Relaxed structures from a DFT study of Si at the Σ5 (001) twist grain boundary in bcc Mo

They can include metastable forms and reference structures, such as a clean host or a free molecule. Learned potentials proposed many of the starting structures, and made any amorphous part.

A periodic cell (Mo163Si), relaxed in r2SCAN with the first 32 atoms held:
164
Lattice="9.9636 0 0 0 9.9636 0 -1.9842 1.9842 26.1971" pbc="T T T"
Mo 8.542 0.077 0
Mo 5.398 1.915 0
Mo 3.56 5.059 0
Mo 0.416 6.897 0
Mo 2.547 2.244 0.391
Mo 6.412 4.729 0.389
Mo 7.529 7.226 0.391
Mo 1.431 9.711 0.389
Mo 3.637 0.346 1.726
Mo 0.344 1.646 1.73
Mo 8.619 5.328 1.726
Mo 5.326 6.629 1.73
Mo 7.367 2.426 1.924
Mo 4.48 3.487 1.946
Mo 1.596 4.55 1.923
Mo 2.384 7.408 1.924
Mo 9.462 8.469 1.946
Mo 6.578 9.532 1.923
Mo 4.986 2.981 24.251
Mo 1.066 5.079 24.274
Mo 3.925 5.868 24.273
Mo 0.004 7.963 24.251
Mo 6.049 10.062 24.274
Mo -1.057 10.85 24.273
Mo 1.845 2.138 24.471
Mo -1.837 3.827 24.467
Mo 6.827 7.12 24.471
Mo 3.145 8.81 24.467
Mo 6.228 4.914 25.808
Mo -1.239 6.03 25.807
Mo 1.246 9.896 25.808
Mo 3.743 11.012 25.807
Mo 8.492 0.499 3.421
Mo 5.46 1.5 3.416
Mo 2.487 2.457 3.402
Mo 9.468 3.49 3.414
Mo 6.483 4.525 3.396
Mo 3.508 5.481 3.418
Mo 0.478 6.484 3.416
Mo 7.47 7.44 3.404
Mo 4.485 8.472 3.409
Mo 1.501 9.506 3.4
Mo 3.492 0.495 4.948
Mo 0.499 1.513 4.949
Mo 8.476 5.475 4.947
Mo 5.482 6.493 4.942
Mo 7.474 2.496 4.987
Mo 4.49 3.494 4.998
Mo 1.505 4.489 4.995
Mo 2.492 7.479 4.986
Mo 9.474 8.476 5.005
Mo 6.487 9.472 4.995
Mo 6.483 4.497 6.54
Mo 4.493 8.48 6.541
Mo 8.48 0.502 6.564
Mo 5.486 1.505 6.559
Mo 2.498 2.5 6.553
Mo -0.487 3.493 6.555
Mo 3.498 5.488 6.56
Mo 0.504 6.486 6.557
Mo 7.482 7.485 6.557
Mo 1.499 9.478 6.551
Mo 0.506 1.51 8.111
Mo 7.482 2.497 8.114
Mo 4.495 3.488 8.147
Mo 8.474 5.489 8.107
Mo 5.494 6.489 8.084
Mo 2.506 7.488 8.11
Mo 3.493 10.477 8.111
Mo 1.504 4.502 8.155
Mo -0.477 8.47 8.165
Mo 6.491 9.486 8.154
Mo 5.487 1.512 9.7
Mo 2.509 2.543 9.701
Mo -0.458 3.49 9.697
Mo 6.477 4.491 9.667
Mo 3.499 5.46 9.7
Mo 0.508 6.477 9.691
Mo 7.503 7.526 9.704
Mo 4.519 8.494 9.668
Mo 1.49 9.476 9.695
Mo 8.473 10.43 9.717
Mo 5.496 6.499 11.116
Mo 0.542 1.53 11.176
Mo 7.59 2.567 11.179
Mo 8.38 5.395 11.169
Mo 2.645 7.537 11.184
Mo 3.389 10.426 11.185
Mo 4.624 3.414 11.36
Mo 1.403 4.683 11.397
Mo -0.289 8.3 11.393
Mo 6.301 9.633 11.385
Si 3.609 5.389 12.571
Mo 2.478 2.818 12.743
Mo 7.433 7.729 12.688
Mo 8.534 10.201 12.689
Mo -0.398 3.05 13.105
Mo 4.621 7.941 13.149
Mo 6.225 5.016 13.183
Mo 1.369 9.938 13.164
Mo 6.729 2.051 13.458
Mo -0.787 5.903 13.471
Mo 1.795 6.979 13.482
Mo 4.229 10.883 13.477
Mo -0.126 8.079 14.822
Mo 6.117 9.808 14.819
Mo 4.856 3.075 14.865
Mo 1.078 4.854 14.876
Mo 1.925 1.877 15.01
Mo 7.942 3.976 15
Mo 4.001 6.008 15.009
Mo 6.917 6.878 15.024
Mo 2.979 8.943 15.008
Mo -0.953 11.046 15.022
Mo 6.927 1.979 16.489
Mo -0.019 2.998 16.503
Mo 2.976 3.965 16.482
Mo 5.965 4.95 16.506
Mo -0.974 5.965 16.497
Mo 1.951 6.949 16.503
Mo 4.953 7.958 16.49
Mo 7.957 8.951 16.498
Mo 0.991 9.927 16.503
Mo 4.013 10.939 16.496
Mo 4.966 2.978 18.048
Mo -0.017 7.958 18.038
Mo 5.984 9.948 18.041
Mo 1.986 1.972 18.089
Mo 7.96 3.972 18.088
Mo 0.996 4.966 18.059
Mo 3.978 5.964 18.08
Mo 6.964 6.955 18.089
Mo 2.983 8.948 18.086
Mo -1.002 10.948 18.079
Mo 6.967 1.981 19.634
Mo -0.006 2.977 19.647
Mo 2.985 3.97 19.637
Mo -1.002 5.968 19.646
Mo 1.987 6.965 19.64
Mo 4.978 7.96 19.641
Mo 7.967 8.954 19.64
Mo 0.996 9.95 19.65
Mo 3.981 10.947 19.646
Mo 5.976 4.966 19.653
Mo 1.982 1.983 21.248
Mo 4.98 2.978 21.195
Mo 7.981 3.972 21.249
Mo 0.995 4.976 21.206
Mo 3.984 5.965 21.208
Mo 6.963 6.965 21.249
Mo -0.002 7.961 21.194
Mo 2.998 8.955 21.249
Mo 5.976 9.958 21.2
Mo -0.999 10.946 21.206
Mo 6.972 2.004 22.775
Mo 0 2.98 22.787
Mo 2.994 3.955 22.782
Mo 6.018 4.978 22.8
Mo -1.032 5.964 22.795
Mo 1.991 6.986 22.779
Mo 4.983 7.962 22.784
Mo 7.975 8.937 22.782
Mo 1.035 9.959 22.796
Mo 3.949 10.945 22.797

A periodic cell (Mo163Si), relaxed in r2SCAN with the first 32 atoms held:
164
Lattice="9.9636 0 0 0 9.9636 0 -1.9842 1.9842 26.1971" pbc="T T T"
Mo 8.542 0.077 0
Mo 5.398 1.915 0
Mo 3.56 5.059 0
Mo 0.416 6.897 0
Mo 2.547 2.244 0.391
Mo 6.412 4.729 0.389
Mo 7.529 7.226 0.391
Mo 1.431 9.711 0.389
Mo 3.637 0.346 1.726
Mo 0.344 1.646 1.73
Mo 8.619 5.328 1.726
Mo 5.326 6.629 1.73
Mo 7.367 2.426 1.924
Mo 4.48 3.487 1.946
Mo 1.596 4.55 1.923
Mo 2.384 7.408 1.924
Mo 9.462 8.469 1.946
Mo 6.578 9.532 1.923
Mo 4.986 2.981 24.251
Mo 1.066 5.079 24.274
Mo 3.925 5.868 24.273
Mo 0.004 7.963 24.251
Mo 6.049 10.062 24.274
Mo -1.057 10.85 24.273
Mo 1.845 2.138 24.471
Mo -1.837 3.827 24.467
Mo 6.827 7.12 24.471
Mo 3.145 8.81 24.467
Mo 6.228 4.914 25.808
Mo -1.239 6.03 25.807
Mo 1.246 9.896 25.808
Mo 3.743 11.012 25.807
Mo 8.484 0.49 3.423
Mo 5.454 1.494 3.416
Mo 2.481 2.449 3.4
Mo 9.46 3.483 3.41
Mo 6.475 4.519 3.4
Mo 3.503 5.474 3.421
Mo 0.472 6.476 3.417
Mo 7.461 7.432 3.402
Mo 4.478 8.465 3.415
Mo 1.495 9.499 3.397
Mo 3.481 0.481 4.947
Mo 0.487 1.498 4.942
Mo 8.464 5.464 4.947
Mo 5.47 6.479 4.949
Mo 7.46 2.485 4.987
Mo 4.476 3.479 5.002
Mo 1.493 4.475 4.991
Mo 2.48 7.465 4.988
Mo 9.457 8.461 5.003
Mo 6.472 9.457 4.997
Mo 9.456 3.476 6.546
Mo 6.462 4.48 6.55
Mo 1.482 9.457 6.537
Mo 5.467 1.486 6.556
Mo 2.481 2.479 6.553
Mo 3.481 5.467 6.56
Mo 0.485 6.466 6.559
Mo 7.461 7.463 6.556
Mo 4.476 8.459 6.557
Mo 8.46 10.444 6.565
Mo 0.478 1.482 8.085
Mo 7.464 2.48 8.113
Mo 1.483 4.481 8.144
Mo 8.457 5.473 8.108
Mo 5.467 6.461 8.112
Mo 2.482 7.456 8.118
Mo 3.469 10.444 8.103
Mo 4.473 3.465 8.156
Mo -0.513 8.446 8.157
Mo 6.455 9.462 8.163
Mo 5.469 1.492 9.69
Mo 2.479 2.509 9.697
Mo -0.499 3.478 9.673
Mo 6.437 4.479 9.691
Mo 3.47 5.425 9.704
Mo 0.491 6.458 9.7
Mo 7.467 7.501 9.715
Mo 4.489 8.457 9.702
Mo 1.459 9.439 9.663
Mo 8.438 10.405 9.708
Mo 0.482 1.47 11.116
Mo 7.56 2.569 11.165
Mo 8.352 5.4 11.182
Mo 5.437 6.436 11.181
Mo 2.587 7.504 11.183
Mo 3.33 10.394 11.187
Mo 4.573 3.283 11.391
Mo 1.358 4.556 11.362
Mo -0.322 8.299 11.383
Mo 6.268 9.63 11.396
Si 2.365 2.58 12.575
Mo 3.505 5.149 12.745
Mo 7.409 7.728 12.687
Mo 8.509 10.202 12.692
Mo 6.394 4.908 13.1
Mo -0.259 2.959 13.168
Mo 4.613 7.997 13.161
Mo 1.357 9.996 13.155
Mo 6.77 2.066 13.469
Mo -0.741 5.918 13.46
Mo 1.757 7.048 13.473
Mo 4.187 10.957 13.485
Mo -0.129 8.12 14.825
Mo 6.11 9.851 14.818
Mo 4.906 3.114 14.879
Mo 1.133 4.889 14.86
Mo 1.983 1.958 15.011
Mo 8.008 3.992 15.005
Mo 4.062 6.09 15.007
Mo 6.939 6.884 15.023
Mo 3.008 8.99 15.007
Mo -0.931 11.051 15.024
Mo 6.959 2 16.493
Mo 0.02 3.015 16.501
Mo 3.01 4 16.483
Mo 6.005 4.968 16.508
Mo -0.942 5.986 16.494
Mo 1.973 6.989 16.491
Mo 4.994 8.001 16.497
Mo 7.991 8.977 16.498
Mo 1.032 9.97 16.496
Mo 4.034 10.98 16.507
Mo 1.019 4.987 18.05
Mo 0.001 7.98 18.038
Mo 6.001 9.97 18.042
Mo 2.01 1.997 18.088
Mo 4.989 2.999 18.057
Mo 7.989 3.989 18.09
Mo 4.003 5.989 18.081
Mo 6.99 6.977 18.087
Mo 3.003 8.977 18.086
Mo -0.975 10.97 18.081
Mo 6.985 1.996 19.638
Mo 0.013 2.995 19.647
Mo 3.002 3.986 19.637
Mo -0.983 5.983 19.644
Mo 2.003 6.981 19.637
Mo 4.994 7.975 19.644
Mo 7.984 8.966 19.64
Mo 1.012 9.964 19.647
Mo 3.996 10.962 19.649
Mo 5.996 4.984 19.653
Mo 1.994 1.994 21.248
Mo 4.993 2.991 21.198
Mo 7.992 3.982 21.25
Mo 1.007 4.988 21.202
Mo 3.996 5.975 21.207
Mo 6.976 6.976 21.246
Mo 0.011 7.973 21.192
Mo 3.011 8.964 21.249
Mo 5.989 9.969 21.201
Mo -0.986 10.957 21.208
Mo 6.979 2.009 22.778
Mo 0.008 2.986 22.788
Mo 3 3.961 22.781
Mo 6.024 4.984 22.8
Mo -1.025 5.97 22.793
Mo 1.998 6.991 22.779
Mo 4.989 7.968 22.784
Mo 7.982 8.943 22.782
Mo 1.042 9.966 22.798
Mo 3.956 10.952 22.796

A periodic cell (Mo163Si), relaxed in r2SCAN with the first 32 atoms held:
164
Lattice="9.9636 0 0 0 9.9636 0 -1.9842 1.9842 26.1971" pbc="T T T"
Mo 8.542 0.077 0
Mo 5.398 1.915 0
Mo 3.56 5.059 0
Mo 0.416 6.897 0
Mo 2.547 2.244 0.391
Mo 6.412 4.729 0.389
Mo 7.529 7.226 0.391
Mo 1.431 9.711 0.389
Mo 3.637 0.346 1.726
Mo 0.344 1.646 1.73
Mo 8.619 5.328 1.726
Mo 5.326 6.629 1.73
Mo 7.367 2.426 1.924
Mo 4.48 3.487 1.946
Mo 1.596 4.55 1.923
Mo 2.384 7.408 1.924
Mo 9.462 8.469 1.946
Mo 6.578 9.532 1.923
Mo 4.986 2.981 24.251
Mo 1.066 5.079 24.274
Mo 3.925 5.868 24.273
Mo 0.004 7.963 24.251
Mo 6.049 10.062 24.274
Mo -1.057 10.85 24.273
Mo 1.845 2.138 24.471
Mo -1.837 3.827 24.467
Mo 6.827 7.12 24.471
Mo 3.145 8.81 24.467
Mo 6.228 4.914 25.808
Mo -1.239 6.03 25.807
Mo 1.246 9.896 25.808
Mo 3.743 11.012 25.807
Mo 8.485 0.484 3.42
Mo 5.456 1.484 3.411
Mo 2.484 2.439 3.399
Mo 9.461 3.476 3.403
Mo 6.476 4.506 3.396
Mo 3.506 5.466 3.414
Mo 0.474 6.466 3.404
Mo 7.46 7.422 3.396
Mo 4.479 8.459 3.409
Mo 1.497 9.492 3.389
Mo 0.489 1.482 4.948
Mo 8.465 5.448 4.948
Mo 5.474 6.465 4.949
Mo 3.483 0.467 4.961
Mo 7.463 2.463 4.995
Mo 4.482 3.463 5.005
Mo 1.495 4.455 4.994
Mo 2.485 7.447 4.991
Mo 9.46 8.445 5.001
Mo 6.471 9.443 5.003
Mo 9.463 3.458 6.54
Mo 6.464 4.45 6.541
Mo 3.484 5.431 6.547
Mo 0.485 6.445 6.521
Mo 4.482 8.433 6.548
Mo 1.483 9.44 6.508
Mo 5.468 1.454 6.556
Mo 2.488 2.449 6.561
Mo 7.463 7.446 6.555
Mo 8.462 10.428 6.569
Mo 0.481 1.452 8.092
Mo 7.469 2.447 8.122
Mo 1.485 4.417 8.142
Mo 8.454 5.438 8.09
Mo 5.484 6.438 8.085
Mo 2.495 7.4 8.102
Mo -0.52 8.422 8.142
Mo 3.471 10.415 8.146
Mo 4.484 3.422 8.157
Mo 6.466 9.441 8.171
Mo 0.484 6.426 9.602
Mo 1.47 9.364 9.566
Mo 5.437 1.441 9.69
Mo 2.501 2.45 9.742
Mo -0.481 3.449 9.683
Mo 6.461 4.451 9.676
Mo 3.491 5.345 9.663
Mo 7.479 7.497 9.73
Mo 4.475 8.421 9.696
Mo 8.442 10.366 9.749
Si 2.609 7.285 11.03
Mo 0.504 1.456 11.142
Mo 5.468 6.431 11.129
Mo 7.575 2.55 11.168
Mo 8.376 5.427 11.177
Mo 4.659 3.261 11.398
Mo 1.289 4.698 11.402
Mo 6.169 9.644 11.423
Mo 0.046 8.233 11.53
Mo 2.984 9.874 11.55
Mo 2.423 2.77 12.649
Mo 3.542 5.244 12.64
Mo 7.515 7.765 12.599
Mo 8.486 10.193 12.641
Mo -0.399 3.037 13.114
Mo 6.402 5.006 13.123
Mo 4.796 7.903 13.213
Mo 1.881 7.228 13.42
Mo 4.186 10.944 13.444
Mo 6.749 2.087 13.468
Mo -0.719 5.975 13.469
Mo 1.096 10.205 13.466
Mo 4.857 3.18 14.803
Mo 1.165 4.938 14.791
Mo -0.083 8.129 14.847
Mo 6.094 9.882 14.809
Mo 3.01 9.057 14.949
Mo 7.992 4.041 15.015
Mo 4.05 6.115 15.002
Mo 6.965 6.946 14.993
Mo -0.984 11.087 15.043
Mo 1.974 2.034 15.08
Mo 6.947 2.037 16.494
Mo -0.005 3.061 16.514
Mo 3.003 4.049 16.502
Mo 6 5.017 16.495
Mo -0.944 6.028 16.497
Mo 1.976 7.036 16.476
Mo 4.988 8.031 16.494
Mo 7.98 9.008 16.494
Mo 4.031 11.007 16.501
Mo 1.007 10.005 16.556
Mo 4.982 3.03 18.036
Mo 1.017 5.029 18.041
Mo 5.996 9.998 18.044
Mo 2.002 2.03 18.108
Mo 7.979 4.023 18.09
Mo 3.999 6.024 18.075
Mo 6.986 7.006 18.082
Mo 0.002 8.012 18.05
Mo 3 9.005 18.075
Mo -0.988 10.998 18.094
Mo 6.976 2.021 19.64
Mo 0.007 3.02 19.65
Mo 3.001 4.013 19.644
Mo 5.993 5.008 19.648
Mo -0.985 6.007 19.649
Mo 2 7.007 19.634
Mo 4.99 7.999 19.646
Mo 7.979 8.99 19.639
Mo 3.994 10.986 19.646
Mo 1.01 9.988 19.669
Mo 4.991 3.009 21.192
Mo 1.005 5.005 21.2
Mo 3.993 5.992 21.204
Mo 6.972 6.991 21.243
Mo 0.007 7.989 21.197
Mo 3.009 8.979 21.248
Mo 5.986 9.985 21.201
Mo -0.991 10.973 21.21
Mo 1.991 2.011 21.253
Mo 7.989 4 21.251
Mo 6.978 2.018 22.781
Mo 0.007 2.996 22.789
Mo 2.999 3.97 22.783
Mo 6.021 4.993 22.799
Mo -1.029 5.979 22.798
Mo 1.996 6.999 22.778
Mo 4.988 7.977 22.787
Mo 7.981 8.95 22.783
Mo 1.042 9.975 22.804
Mo 3.956 10.961 22.796

A periodic cell (Mo163Si), relaxed in r2SCAN with the first 32 atoms held:
164
Lattice="9.9636 0 0 0 9.9636 0 -1.9842 1.9842 26.1971" pbc="T T T"
Mo 8.542 0.077 0
Mo 5.398 1.915 0
Mo 3.56 5.059 0
Mo 0.416 6.897 0
Mo 2.547 2.244 0.391
Mo 6.412 4.729 0.389
Mo 7.529 7.226 0.391
Mo 1.431 9.711 0.389
Mo 3.637 0.346 1.726
Mo 0.344 1.646 1.73
Mo 8.619 5.328 1.726
Mo 5.326 6.629 1.73
Mo 7.367 2.426 1.924
Mo 4.48 3.487 1.946
Mo 1.596 4.55 1.923
Mo 2.384 7.408 1.924
Mo 9.462 8.469 1.946
Mo 6.578 9.532 1.923
Mo 4.986 2.981 24.251
Mo 1.066 5.079 24.274
Mo 3.925 5.868 24.273
Mo 0.004 7.963 24.251
Mo 6.049 10.062 24.274
Mo -1.057 10.85 24.273
Mo 1.845 2.138 24.471
Mo -1.837 3.827 24.467
Mo 6.827 7.12 24.471
Mo 3.145 8.81 24.467
Mo 6.228 4.914 25.808
Mo -1.239 6.03 25.807
Mo 1.246 9.896 25.808
Mo 3.743 11.012 25.807
Mo 8.49 0.5 3.419
Mo 5.457 1.502 3.408
Mo 2.484 2.459 3.397
Mo 9.467 3.495 3.408
Mo 6.481 4.527 3.394
Mo 3.507 5.484 3.42
Mo 0.476 6.487 3.411
Mo 7.467 7.44 3.401
Mo 4.484 8.476 3.406
Mo 1.5 9.509 3.398
Mo 0.496 1.516 4.948
Mo 3.488 0.502 4.957
Mo 7.469 2.501 4.989
Mo 4.485 3.5 5
Mo 1.499 4.495 5.002
Mo 8.471 5.482 4.951
Mo 5.478 6.498 4.95
Mo 2.491 7.484 4.993
Mo 9.472 8.479 5.01
Mo 6.483 9.473 4.997
Mo 5.479 1.511 6.528
Mo 2.493 2.515 6.542
Mo -0.489 3.505 6.545
Mo 6.477 4.498 6.539
Mo 4.486 8.482 6.532
Mo 1.489 9.489 6.546
Mo 8.473 0.505 6.566
Mo 3.492 5.495 6.569
Mo 0.499 6.5 6.552
Mo 7.472 7.486 6.557
Mo 0.487 1.515 8.088
Mo 7.482 2.505 8.104
Mo 4.491 3.517 8.147
Mo 8.462 5.499 8.108
Mo 5.485 6.499 8.096
Mo 2.505 7.495 8.124
Mo 3.478 10.496 8.12
Mo 1.491 4.523 8.159
Mo -0.492 8.472 8.166
Mo 6.487 9.486 8.153
Mo 5.488 1.524 9.61
Mo 4.503 8.531 9.638
Mo 2.495 2.582 9.682
Mo -0.481 3.502 9.682
Mo 6.459 4.502 9.675
Mo 3.479 5.479 9.74
Mo 0.524 6.512 9.675
Mo 7.496 7.545 9.735
Mo 1.493 9.5 9.683
Mo 8.456 10.421 9.735
Mo 0.513 1.513 11.131
Mo 5.488 6.485 11.146
Si 3.373 10.541 11.081
Mo 7.578 2.546 11.178
Mo 8.368 5.41 11.173
Mo 2.703 7.663 11.243
Mo 4.717 3.235 11.407
Mo 1.291 4.705 11.417
Mo -0.243 8.282 11.404
Mo 5.992 9.742 11.537
Mo 2.442 2.713 12.62
Mo 7.432 7.752 12.645
Mo 8.451 10.171 12.623
Mo 3.563 5.159 12.66
Mo -0.378 2.958 13.143
Mo 6.365 4.948 13.124
Mo 1.229 10.002 13.202
Mo 4.794 7.787 13.361
Mo 6.741 2.019 13.483
Mo -0.767 5.903 13.474
Mo 1.81 6.985 13.459
Mo 4.138 10.804 13.46
Mo 4.839 3.054 14.807
Mo 1.136 4.801 14.8
Mo -0.108 8.069 14.813
Mo 6.072 9.814 14.833
Mo 1.931 1.874 15.005
Mo 7.972 3.956 15.015
Mo 4.034 5.983 15.046
Mo 6.952 6.865 15.026
Mo 2.988 8.915 14.963
Mo -0.968 11.002 15.003
Mo 6.938 1.958 16.496
Mo -0.01 2.968 16.494
Mo 2.99 3.937 16.499
Mo 5.994 4.928 16.514
Mo -0.956 5.947 16.496
Mo 1.962 6.942 16.493
Mo 4.978 7.947 16.527
Mo 7.971 8.934 16.488
Mo 1.002 9.914 16.5
Mo 4.014 10.916 16.492
Mo 4.972 2.957 18.038
Mo 1.008 4.951 18.037
Mo -0.008 7.945 18.038
Mo 5.988 9.933 18.048
Mo 1.995 1.955 18.084
Mo 7.975 3.956 18.09
Mo 3.99 5.948 18.09
Mo 6.978 6.942 18.091
Mo 2.99 8.935 18.077
Mo -0.992 10.933 18.075
Mo 6.973 1.968 19.639
Mo 0.001 2.964 19.643
Mo 2.99 3.955 19.642
Mo -0.991 5.955 19.647
Mo 1.992 6.952 19.635
Mo 7.973 8.939 19.637
Mo 3.987 10.933 19.645
Mo 5.984 4.954 19.654
Mo 4.982 7.947 19.655
Mo 1.001 9.936 19.651
Mo 1.986 1.974 21.245
Mo 4.984 2.97 21.193
Mo 7.986 3.963 21.248
Mo 0.999 4.966 21.198
Mo 3.988 5.954 21.209
Mo 6.969 6.957 21.247
Mo 0.002 7.952 21.193
Mo 3.002 8.946 21.246
Mo 5.981 9.949 21.202
Mo -0.994 10.937 21.205
Mo 6.976 2 22.779
Mo 0.004 2.975 22.785
Mo 2.996 3.95 22.784
Mo 6.021 4.973 22.8
Mo -1.028 5.959 22.797
Mo 1.993 6.981 22.777
Mo 4.984 7.957 22.788
Mo 7.977 8.933 22.783
Mo 1.038 9.954 22.798
Mo 3.951 10.941 22.795

A periodic cell (Mo163Si), relaxed in r2SCAN with the first 32 atoms held:
164
Lattice="9.9636 0 0 0 9.9636 0 -1.9842 1.9842 26.1971" pbc="T T T"
Mo 8.542 0.077 0
Mo 5.398 1.915 0
Mo 3.56 5.059 0
Mo 0.416 6.897 0
Mo 2.547 2.244 0.391
Mo 6.412 4.729 0.389
Mo 7.529 7.226 0.391
Mo 1.431 9.711 0.389
Mo 3.637 0.346 1.726
Mo 0.344 1.646 1.73
Mo 8.619 5.328 1.726
Mo 5.326 6.629 1.73
Mo 7.367 2.426 1.924
Mo 4.48 3.487 1.946
Mo 1.596 4.55 1.923
Mo 2.384 7.408 1.924
Mo 9.462 8.469 1.946
Mo 6.578 9.532 1.923
Mo 4.986 2.981 24.251
Mo 1.066 5.079 24.274
Mo 3.925 5.868 24.273
Mo 0.004 7.963 24.251
Mo 6.049 10.062 24.274
Mo -1.057 10.85 24.273
Mo 1.845 2.138 24.471
Mo -1.837 3.827 24.467
Mo 6.827 7.12 24.471
Mo 3.145 8.81 24.467
Mo 6.228 4.914 25.808
Mo -1.239 6.03 25.807
Mo 1.246 9.896 25.808
Mo 3.743 11.012 25.807
Mo 8.489 0.497 3.423
Mo 5.457 1.497 3.413
Mo 2.482 2.45 3.403
Mo 9.465 3.486 3.414
Mo 6.482 4.521 3.396
Mo 3.507 5.473 3.417
Mo 0.475 6.479 3.41
Mo 7.464 7.439 3.399
Mo 4.48 8.469 3.41
Mo 1.495 9.505 3.401
Mo 5.474 6.486 4.948
Mo 3.485 0.489 4.954
Mo 0.493 1.503 4.976
Mo 7.47 2.489 4.994
Mo 4.481 3.483 5.013
Mo 1.498 4.481 5.001
Mo 8.467 5.467 4.952
Mo 2.486 7.475 4.993
Mo 9.464 8.468 5.007
Mo 6.481 9.466 5.007
Mo -0.494 3.482 6.549
Mo 6.476 4.485 6.543
Mo 0.492 6.476 6.528
Mo 4.48 8.468 6.549
Mo 1.488 9.472 6.545
Mo 5.476 1.493 6.552
Mo 2.49 2.489 6.564
Mo 3.493 5.468 6.563
Mo 7.465 7.479 6.556
Mo 8.471 10.457 6.572
Mo 7.478 2.49 8.119
Mo 8.45 5.474 8.101
Mo 5.477 6.476 8.099
Mo 2.505 7.475 8.108
Mo 3.475 10.459 8.113
Mo 0.495 1.493 8.179
Mo 4.49 3.481 8.169
Mo 1.498 4.495 8.162
Mo -0.504 8.452 8.166
Mo 6.468 9.467 8.167
Mo 0.497 6.473 9.585
Mo 5.479 1.493 9.66
Mo 2.509 2.538 9.725
Mo -0.46 3.496 9.681
Mo 6.453 4.473 9.684
Mo 3.475 5.43 9.73
Mo 7.482 7.516 9.727
Mo 4.505 8.477 9.692
Mo 1.453 9.453 9.679
Mo 8.447 10.41 9.733
Si 0.502 1.494 11.073
Mo 5.48 6.475 11.139
Mo 7.648 2.549 11.179
Mo 8.346 5.382 11.195
Mo 2.607 7.562 11.189
Mo 3.309 10.401 11.183
Mo 4.744 3.254 11.427
Mo 6.216 9.695 11.429
Mo 1.179 4.912 11.497
Mo -0.18 8.022 11.504
Mo 2.335 2.783 12.54
Mo 8.629 10.168 12.536
Mo 3.561 5.173 12.659
Mo 7.399 7.778 12.659
Mo -0.28 2.966 13.158
Mo 6.299 5.001 13.193
Mo 4.663 7.951 13.186
Mo 1.28 9.982 13.163
Mo 6.796 2.026 13.452
Mo -0.815 5.94 13.499
Mo 1.82 7.009 13.499
Mo 4.17 10.925 13.453
Mo 4.869 3.094 14.814
Mo 1.117 4.844 14.814
Mo -0.112 8.098 14.82
Mo 6.097 9.851 14.81
Mo 1.951 1.926 14.968
Mo 7.975 3.972 14.981
Mo 4.037 6.046 15.022
Mo 6.931 6.898 15.022
Mo 2.993 8.976 14.982
Mo -0.95 11.017 14.966
Mo 6.95 1.983 16.481
Mo -0.006 2.993 16.479
Mo 2.991 3.976 16.487
Mo 5.987 4.955 16.501
Mo -0.961 5.969 16.505
Mo 1.965 6.975 16.499
Mo 4.981 7.99 16.495
Mo 7.976 8.966 16.485
Mo 1.009 9.951 16.485
Mo 4.018 10.961 16.485
Mo 4.978 2.984 18.034
Mo 1.009 4.974 18.036
Mo -0.006 7.971 18.033
Mo 5.989 9.961 18.036
Mo 1.995 1.984 18.069
Mo 7.975 3.977 18.075
Mo 3.993 5.973 18.076
Mo 6.977 6.968 18.084
Mo 2.992 8.964 18.075
Mo -0.989 10.956 18.061
Mo 6.976 1.988 19.631
Mo 0.003 2.983 19.636
Mo 2.993 3.977 19.634
Mo 5.987 4.973 19.648
Mo -0.991 5.971 19.644
Mo 1.993 6.972 19.634
Mo 4.983 7.968 19.641
Mo 7.975 8.958 19.634
Mo 1.004 9.957 19.642
Mo 3.99 10.956 19.64
Mo 1.987 1.987 21.239
Mo 4.986 2.983 21.189
Mo 7.985 3.976 21.242
Mo 1 4.98 21.195
Mo 3.988 5.968 21.203
Mo 6.971 6.97 21.244
Mo 0.005 7.966 21.188
Mo 3.004 8.958 21.242
Mo 5.982 9.963 21.195
Mo -0.993 10.95 21.199
Mo 6.977 2.006 22.775
Mo 0.004 2.982 22.782
Mo 2.997 3.957 22.781
Mo 6.021 4.98 22.797
Mo -1.028 5.966 22.794
Mo 1.994 6.988 22.776
Mo 4.986 7.965 22.784
Mo 7.979 8.94 22.78
Mo 1.039 9.962 22.796
Mo 3.953 10.949 22.794
